Relaxed crystal structures

CeFeO3 (Pnma), relaxed in HSE06:
{"group": "Pbnm", "cell": {"a": 5.486, "b": 5.602, "c": 7.799}, "sites": [["Ce", "4c", 0.9901, 0.0469, 0.25], ["Fe", "4b", 0, 0.5, 0], ["O", "4c", 0.0843, 0.4773, 0.25], ["O", "8d", 0.7083, 0.2918, 0.0447]]}

SrLa2Fe2O7 (P42/mnm), relaxed in r2SCAN+U:
{"group": "P4_2/mnm", "cell": {"a": 5.538, "c": 20.617}, "sites": [["Sr", "4f", 0.2556, 0.2556, 0], ["La", "8j", 0.2615, 0.2615, 0.1814], ["Fe", "8j", 0.254, 0.254, 0.4069], ["O", "4g", 0.7802, 0.2198, 0], ["O", "8j", 0.2148, 0.2148, 0.2947], ["O", "8h", 0, 0.5, 0.1027], ["O", "4e", 0, 0, 0.1138], ["O", "4e", 0, 0, 0.4085]]}

SrGd2Fe2O7 (P42/mnm), relaxed in r2SCAN+U:
{"group": "P4_2/mnm", "cell": {"a": 5.526, "c": 19.675}, "sites": [["Sr", "4f", 0.2596, 0.2596, 0], ["Gd", "8j", 0.2741, 0.2741, 0.1828], ["Fe", "8j", 0.258, 0.258, 0.4019], ["O", "4g", 0.7909, 0.2091, 0], ["O", "8j", 0.1915, 0.1915, 0.2908], ["O", "8h", 0, 0.5, 0.1088], ["O", "4e", 0, 0, 0.1263], ["O", "4e", 0, 0, 0.4094]]}

SrY2Fe2O7 (P42/mnm), relaxed in r2SCAN+U:
{"group": "P4_2/mnm", "cell": {"a": 5.515, "c": 19.409}, "sites": [["Sr", "4f", 0.2607, 0.2607, 0], ["Y", "8j", 0.2781, 0.2781, 0.1834], ["Fe", "8j", 0.2595, 0.2595, 0.4001], ["O", "4g", 0.7926, 0.2074, 0], ["O", "8j", 0.1863, 0.1863, 0.2891], ["O", "8h", 0, 0.5, 0.1111], ["O", "4e", 0, 0, 0.1299], ["O", "4e", 0, 0, 0.4089]]}

LaGdFe2O6 (Pmc21), relaxed in r2SCAN+U:
{"group": "Pmc2_1", "cell": {"a": 7.794, "b": 5.449, "c": 5.608}, "sites": [["La", "2a", 0, 0.74, 0.04], ["Gd", "2b", 0.5, 0.7642, 0.9379], ["Fe", "4c", 0.7441, 0.7471, 0.495], ["O", "2a", 0, 0.8264, 0.4793], ["O", "2b", 0.5, 0.6475, 0.5313], ["O", "4c", 0.7891, 0.4526, 0.2937], ["O", "4c", 0.6944, 0.0447, 0.7024]]}

LaGdFe2O6 (Pmn21), relaxed in r2SCAN+U:
{"group": "Pmn2_1", "cell": {"a": 7.776, "b": 5.612, "c": 5.457}, "sites": [["La", "2a", 0, 0.7901, 0.988], ["Gd", "2a", 0, 0.3088, 0.5124], ["Fe", "4b", 0.7509, 0.2467, -0.0034], ["O", "2a", 0, 0.2271, 0.0996], ["O", "2a", 0, 0.7199, 0.4186], ["O", "4b", 0.8012, 0.0509, 0.6942], ["O", "4b", 0.7952, 0.5354, 0.7819]]}

LaEuFe2O6 (Pmn21), relaxed in r2SCAN+U:
{"group": "Pmn2_1", "cell": {"a": 7.803, "b": 5.581, "c": 5.48}, "sites": [["La", "2a", 0, 0.7876, 0.988], ["Eu", "2a", 0, 0.2986, 0.502], ["Fe", "4b", 0.7502, 0.2485, 0.995], ["O", "2a", 0, 0.2287, 0.0871], ["O", "2a", 0, 0.7254, 0.4238], ["O", "4b", 0.7965, 0.0519, 0.6938], ["O", "4b", 0.7878, 0.5423, 0.7878]]}

SrLa2FeCrO7 (P42nm), relaxed in r2SCAN+U:
{"group": "P4_2nm", "cell": {"a": 5.517, "c": 20.452}, "sites": [["Sr", "4c", 0.2534, 0.2534, 0], ["La", "4c", 0.256, 0.256, 0.1769], ["La", "4c", 0.261, 0.261, 0.8156], ["Fe", "4c", 0.2537, 0.2537, 0.4066], ["Cr", "4c", 0.2511, 0.2511, 0.5943], ["O", "4c", 0.2743, 0.2743, 0.4994], ["O", "4c", 0.2192, 0.2192, 0.2898], ["O", "4c", 0.2278, 0.2278, 0.697], ["O", "4b", 0, 0.5, 0.0981], ["O", "4b", 0, 0.5, 0.3933], ["O", "2a", 0, 0, 0.1064], ["O", "2a", 0, 0, 0.8843], ["O", "2a", 0, 0, 0.4027], ["O", "2a", 0, 0, 0.5899]]}

Ba2LuFe3O8 (P4/mmm), relaxed in r2SCAN+U:
{"group": "P4/mmm", "cell": {"a": 3.908, "c": 11.807}, "sites": [["Lu", "1d", 0.5, 0.5, 0.5], ["Ba", "2h", 0.5, 0.5, 0.1634], ["Fe", "1a", 0, 0, 0], ["Fe", "2g", 0, 0, 0.3424], ["O", "2g", 0, 0, 0.1861], ["O", "4i", 0, 0.5, 0.3855], ["O", "2f", 0, 0.5, 0]]}

LaEuFe2O6 (Pmn21), relaxed in HSE06:
{"group": "Pmn2_1", "cell": {"a": 7.765, "b": 5.593, "c": 5.451}, "sites": [["La", "2a", 0, 0.7919, 0.988], ["Eu", "2a", 0, 0.3046, 0.5066], ["Fe", "4b", 0.7505, 0.2481, 0.997], ["O", "2a", 0, 0.2262, 0.0953], ["O", "2a", 0, 0.7216, 0.4218], ["O", "4b", 0.7993, 0.0521, 0.6957], ["O", "4b", 0.7915, 0.5408, 0.7883]]}

SrGd2Fe2O7 (P42/mnm), relaxed in HSE06:
{"group": "P4_2/mnm", "cell": {"a": 5.522, "c": 19.633}, "sites": [["Sr", "4f", 0.2605, 0.2605, 0], ["Gd", "8j", 0.2752, 0.2752, 0.1827], ["Fe", "8j", 0.2589, 0.2589, 0.4022], ["O", "4g", 0.7916, 0.2084, 0], ["O", "8j", 0.1905, 0.1905, 0.2907], ["O", "8h", 0, 0.5, 0.1087], ["O", "4e", 0, 0, 0.1261], ["O", "4e", 0, 0, 0.4098]]}

SrGd2Fe2O7 (Cmc21), relaxed in r2SCAN+U:
{"group": "Cmc2_1", "cell": {"a": 19.742, "b": 5.578, "c": 5.448}, "sites": [["Sr", "4a", 0, 0.7346, 0.02], ["Gd", "8b", 0.1829, 0.7247, 1.0039], ["Fe", "8b", 0.0977, 0.759, 0.5159], ["O", "4a", 0, 0.8087, 0.5185], ["O", "8b", 0.2092, 0.674, 0.5453], ["O", "8b", 0.0956, 0.4995, 0.268], ["O", "8b", 0.1207, 0.0078, 0.7592]]}

SrGd2Fe2O7 (I4/mmm), relaxed in r2SCAN+U:
{"group": "I4/mmm", "cell": {"a": 3.891, "c": 20.291}, "sites": [["Sr", "2b", 0, 0, 0.5], ["Gd", "4e", 0, 0, 0.3087], ["Fe", "4e", 0, 0, 0.0929], ["O", "2a", 0, 0, 0], ["O", "8g", 0, 0.5, 0.1069], ["O", "4d", 0, 0.5, 0.25]]}
